Relaxed structures: V2ReS6

A uniaxial stress strained V2ReS6 along [010]. Positive strain is tensile. Indices refer to the conventional cell of the ordered crystal (Cm). On the hexagonal axes of the simpler crystal in which V and Re aren't told apart, [010] is of the type <11-20>. The atoms and the rest of the lattice relaxed, so that the only stress is the imposed one.

V2ReS6 (Cm), relaxed in r2SCAN+rVV10:
{"group": "Cm", "cell": {"a": 5.436, "b": 9.417, "c": 6.254, "beta": 106.81}, "sites": [["Re", "2a", 0.0001, 0.5, 0], ["S", "2a", 0.254, 0.5, 0.751], ["S", "2a", 0.4197, 0.5, 0.2491], ["S", "4b", 0.2487, 0.1685, 0.7514], ["S", "4b", 0.4144, 0.1683, 0.2491], ["V", "4b", 0.4998, 0.3333, 0]]}

V2ReS6 (Cm), -1.5% uniaxial strain along [010], relaxed in r2SCAN+D3(BJ):
{"group": "Cm", "cell": {"a": 5.447, "b": 9.261, "c": 6.221, "beta": 106.7}, "sites": [["Re", "2a", 0.4995, 0, 0], ["S", "2a", 0.081, 0, 0.7494], ["S", "2a", 0.2456, 0, 0.2506], ["S", "4b", 0.0865, 0.3314, 0.749], ["S", "4b", 0.2512, 0.3313, 0.2505], ["V", "4b", 0.4994, 0.333, 0]]}

V2ReS6 (Cm), -1.5% uniaxial strain along [010], relaxed in rVV10:
{"group": "Cm", "cell": {"a": 5.532, "b": 9.407, "c": 6.287, "beta": 106.77}, "sites": [["Re", "2a", 0.4994, 0, 0], ["S", "2a", 0.0805, 0, 0.7482], ["S", "2a", 0.2457, 0, 0.2518], ["S", "4b", 0.0863, 0.3313, 0.7478], ["S", "4b", 0.2516, 0.3312, 0.2517], ["V", "4b", 0.4994, 0.3331, 0.0001]]}

V2ReS6 (Cm), -1.5% uniaxial strain along [010], relaxed in r2SCAN+rVV10:
{"group": "Cm", "cell": {"a": 5.455, "b": 9.276, "c": 6.268, "beta": 106.59}, "sites": [["Re", "2a", 0.4995, 0, 0], ["S", "2a", 0.0817, 0, 0.751], ["S", "2a", 0.2451, 0, 0.2489], ["S", "4b", 0.087, 0.3314, 0.7507], ["S", "4b", 0.2506, 0.3313, 0.2489], ["V", "4b", 0.4994, 0.333, 0]]}

V2ReS6 (Cm), -0.75% uniaxial strain along [010], relaxed in r2SCAN+D3(BJ):
{"group": "Cm", "cell": {"a": 5.437, "b": 9.332, "c": 6.214, "beta": 106.81}, "sites": [["Re", "2a", 0.4997, 0, 0], ["S", "2a", 0.0803, 0, 0.7493], ["S", "2a", 0.246, 0, 0.2506], ["S", "4b", 0.0858, 0.3315, 0.7492], ["S", "4b", 0.2516, 0.3314, 0.2504], ["V", "4b", 0.4998, 0.3332, 0.0001]]}

V2ReS6 (Cm), -0.75% uniaxial strain along [010], relaxed in rVV10:
{"group": "Cm", "cell": {"a": 5.522, "b": 9.478, "c": 6.28, "beta": 106.9}, "sites": [["Re", "2a", 0.4997, 0, 0.0001], ["S", "2a", 0.0797, 0, 0.7481], ["S", "2a", 0.2462, 0, 0.2519], ["S", "4b", 0.0854, 0.3314, 0.7479], ["S", "4b", 0.2521, 0.3313, 0.2516], ["V", "4b", 0.4998, 0.3332, 0.0001]]}

V2ReS6 (Cm), -0.75% uniaxial strain along [010], relaxed in r2SCAN+rVV10:
{"group": "Cm", "cell": {"a": 5.446, "b": 9.346, "c": 6.261, "beta": 106.7}, "sites": [["Re", "2a", 0.4997, 0, 0], ["S", "2a", 0.081, 0, 0.751], ["S", "2a", 0.2455, 0, 0.249], ["S", "4b", 0.0863, 0.3315, 0.7508], ["S", "4b", 0.2509, 0.3314, 0.2488], ["V", "4b", 0.4998, 0.3332, 0]]}

V2ReS6 (Cm), +0.75% uniaxial strain along [010], relaxed in r2SCAN+D3(BJ):
{"group": "Cm", "cell": {"a": 5.418, "b": 9.473, "c": 6.203, "beta": 107.05}, "sites": [["Re", "2a", 0.4999, 0, 0.9999], ["S", "2a", 0.2531, 0.5, 0.7493], ["S", "2a", 0.4213, 0.5, 0.2507], ["S", "4b", 0.2477, 0.1684, 0.75], ["S", "4b", 0.4157, 0.1683, 0.2505], ["V", "4b", 0.4994, 0.3335, 0.9999]]}

V2ReS6 (Cm), +0.75% uniaxial strain along [010], relaxed in rVV10:
{"group": "Cm", "cell": {"a": 5.503, "b": 9.622, "c": 6.266, "beta": 107.17}, "sites": [["Re", "2a", 0.4998, 0, 0.9999], ["S", "2a", 0.2527, 0.5, 0.748], ["S", "2a", 0.422, 0.5, 0.2521], ["S", "4b", 0.247, 0.1685, 0.7486], ["S", "4b", 0.4163, 0.1684, 0.2519], ["V", "4b", 0.4994, 0.3335, 0.9999]]}

V2ReS6 (Cm), +0.75% uniaxial strain along [010], relaxed in r2SCAN+rVV10:
{"group": "Cm", "cell": {"a": 5.426, "b": 9.488, "c": 6.248, "beta": 106.94}, "sites": [["Re", "2a", 0.4999, 0, 0.9999], ["S", "2a", 0.2535, 0.5, 0.7509], ["S", "2a", 0.4206, 0.5, 0.2491], ["S", "4b", 0.2483, 0.1684, 0.7515], ["S", "4b", 0.4152, 0.1682, 0.2489], ["V", "4b", 0.4994, 0.3335, 0.9999]]}

V2ReS6 (Cm), +1.5% uniaxial strain along [010], relaxed in r2SCAN+D3(BJ):
{"group": "Cm", "cell": {"a": 5.408, "b": 9.543, "c": 6.197, "beta": 107.16}, "sites": [["Re", "2a", 0.4997, 0, 0.9999], ["S", "2a", 0.2526, 0.5, 0.7493], ["S", "2a", 0.422, 0.5, 0.2508], ["S", "4b", 0.2473, 0.1684, 0.7502], ["S", "4b", 0.4165, 0.1682, 0.2503], ["V", "4b", 0.499, 0.3337, 0.9999]]}

V2ReS6 (Cm), +1.5% uniaxial strain along [010], relaxed in rVV10:
{"group": "Cm", "cell": {"a": 5.492, "b": 9.693, "c": 6.259, "beta": 107.3}, "sites": [["Re", "2a", 0.4996, 0, 0.9998], ["S", "2a", 0.2521, 0.5, 0.7479], ["S", "2a", 0.4228, 0.5, 0.2522], ["S", "4b", 0.2466, 0.1685, 0.7487], ["S", "4b", 0.4171, 0.1683, 0.2518], ["V", "4b", 0.499, 0.3337, 0.9999]]}

V2ReS6 (Cm), +1.5% uniaxial strain along [010], relaxed in r2SCAN+rVV10:
{"group": "Cm", "cell": {"a": 5.416, "b": 9.558, "c": 6.242, "beta": 107.06}, "sites": [["Re", "2a", 0.4997, 0, 0.9999], ["S", "2a", 0.253, 0.5, 0.7508], ["S", "2a", 0.4214, 0.5, 0.2492], ["S", "4b", 0.2479, 0.1683, 0.7517], ["S", "4b", 0.416, 0.1681, 0.2488], ["V", "4b", 0.499, 0.3337, 0.9999]]}

V2ReS6 (Cm), +1.5% uniaxial strain along [010], other dimensions held, relaxed in r2SCAN+D3(BJ):
{"group": "Cm", "cell": {"a": 5.428, "b": 9.543, "c": 6.208, "beta": 106.92}, "sites": [["Re", "2a", 0.4998, 0, 0.9999], ["S", "2a", 0.2539, 0.5, 0.7502], ["S", "2a", 0.4203, 0.5, 0.2498], ["S", "4b", 0.2488, 0.1683, 0.7511], ["S", "4b", 0.415, 0.1681, 0.2494], ["V", "4b", 0.4991, 0.3336, 0.9999]]}

V2ReS6 (Cm), +1.5% uniaxial strain along [010], other dimensions held, relaxed in rVV10:
{"group": "Cm", "cell": {"a": 5.513, "b": 9.693, "c": 6.272, "beta": 107.03}, "sites": [["Re", "2a", 0.4997, 0, 0.9998], ["S", "2a", 0.2536, 0.5, 0.749], ["S", "2a", 0.4209, 0.5, 0.2511], ["S", "4b", 0.2483, 0.1684, 0.7498], ["S", "4b", 0.4154, 0.1682, 0.2508], ["V", "4b", 0.4992, 0.3336, 0.9999]]}

V2ReS6 (Cm), +1.5% uniaxial strain along [010], other dimensions held, relaxed in r2SCAN+rVV10:
{"group": "Cm", "cell": {"a": 5.436, "b": 9.558, "c": 6.255, "beta": 106.82}, "sites": [["Re", "2a", 0.4998, 0, 0.9999], ["S", "2a", 0.2544, 0.5, 0.7519], ["S", "2a", 0.4195, 0.5, 0.2481], ["S", "4b", 0.2495, 0.1682, 0.7527], ["S", "4b", 0.4145, 0.1681, 0.2478], ["V", "4b", 0.4991, 0.3336, 0]]}
